Relaxed surfaces of LaInIr (P-62m)

Miller indices refer to the conventional cell with roughly a = 7.6 Å, c = 4.1 Å. A slab's termination, or an adsorbate's site, needn't be the most stable one. Unless it was free, the lattice is the bulk crystal's, which may come from another functional.

A (11-21) slab (9 In, 9 Ir and 9 La atoms), relaxed in RPBE with the first 15 atoms held:
27
Lattice="8.7982 0 0 -1.361 8.6923 0 0 0 22.7816" pbc="T T F"
La 6.467 3.266 6.928
La 2.226 6.894 6.928
Ir 4.105 1.174 6.957
Ir 0.525 4.238 6.957
In 7.637 6.485 7.191
In 5.226 8.549 7.191
La 1.065 1.245 7.536
In 3.208 3.749 7.855
Ir 5.035 5.885 8.017
Ir 7.437 1.837 9.419
Ir 0.664 7.632 9.419
La 4.434 0.943 9.669
La 0.246 4.527 9.669
In 5.72 4.151 10.12
In 3.216 6.293 10.12
La 6.428 7.512 10.302
In 1.231 1.439 10.737
Ir 3.108 3.632 11.041
Ir 7.332 5.227 12.261
Ir 4.029 8.052 12.261
La 7.103 2.064 12.438
La 0.94 7.337 12.438
In 3.634 1.71 13.103
In 1.127 3.855 13.103
La 4.499 5.258 13.069
Ir 0.855 1 13.371
In 6.558 7.665 13.75

A (11-21) slab with C added as an adsorbate (1 C, 9 In, 9 Ir and 9 La atoms), relaxed in RPBE with the first 14 atoms held:
28
Lattice="8.7982 0 0 -1.361 8.6923 0 0 0 22.7816" pbc="T T F"
In 6.526 7.627 6.494
Ir 0.828 0.968 6.812
In 3.601 1.73 7.182
In 1.152 3.825 7.182
La 4.472 5.227 7.246
La 7.088 2.059 7.782
La 0.938 7.321 7.782
Ir 7.287 5.209 8.009
Ir 4.019 8.005 8.009
In 1.191 1.392 9.419
Ir 3.038 3.551 9.439
La 6.459 7.55 9.939
In 5.72 4.151 10.161
In 3.216 6.293 10.161
La 4.378 0.938 10.607
La 0.25 4.47 10.607
Ir 7.388 1.845 10.903
Ir 0.68 7.584 10.905
In 3.31 3.869 12.099
Ir 5.142 6.01 12.298
La 0.935 1.094 12.651
In 7.797 6.309 13.1
In 5.026 8.68 13.1
La 6.317 3.308 13.453
La 2.289 6.753 13.452
Ir 3.801 1.598 13.685
Ir 0.991 4.001 13.685
C 2.403 2.808 14.138

A (11-21) slab with C added as an adsorbate (1 C, 9 In, 9 Ir and 9 La atoms), relaxed in RPBE with the first 14 atoms held:
28
Lattice="8.7982 0 0 -1.361 8.6923 0 0 0 22.7816" pbc="T T F"
In 6.526 7.627 6.494
Ir 0.828 0.968 6.812
In 3.601 1.73 7.182
In 1.152 3.825 7.182
La 4.472 5.227 7.246
La 7.088 2.059 7.782
La 0.938 7.321 7.782
Ir 7.287 5.209 8.009
Ir 4.019 8.005 8.009
In 1.191 1.392 9.419
Ir 3.038 3.551 9.439
La 6.459 7.55 9.939
In 5.72 4.151 10.161
In 3.216 6.293 10.161
La 4.471 0.936 10.448
La 0.265 4.527 10.519
Ir 0.678 7.658 10.825
Ir 7.366 1.835 10.894
Ir 5.133 6.003 12.237
In 3.36 3.752 12.342
La 1.105 1.27 12.741
In 7.767 6.568 12.984
In 5.335 8.619 13.052
Ir 0.572 4.253 13.258
Ir 4.476 1.411 13.419
La 2.311 6.787 13.416
La 6.657 3.463 13.464
C 3.152 0.494 14.18

A (11-21) slab (9 In, 9 Ir and 9 La atoms), relaxed in RPBE with the first 14 atoms held:
27
Lattice="8.7982 0 0 -1.361 8.6923 0 0 0 22.7816" pbc="T T F"
In 6.526 7.627 6.494
Ir 0.828 0.968 6.812
In 3.601 1.73 7.182
In 1.152 3.825 7.182
La 4.472 5.227 7.246
La 7.088 2.059 7.782
La 0.938 7.321 7.782
Ir 7.287 5.209 8.009
Ir 4.019 8.005 8.009
In 1.191 1.392 9.419
Ir 3.038 3.551 9.439
La 6.459 7.55 9.939
In 5.72 4.151 10.161
In 3.216 6.293 10.161
La 4.447 0.95 10.543
La 0.251 4.54 10.543
Ir 7.466 1.821 10.863
Ir 0.644 7.658 10.863
Ir 5.004 5.848 12.257
In 3.188 3.726 12.431
La 1.048 1.225 12.734
In 7.602 6.451 13.08
In 5.198 8.508 13.08
Ir 4.109 1.164 13.27
La 6.447 3.221 13.338
Ir 0.515 4.239 13.27
La 2.185 6.868 13.338
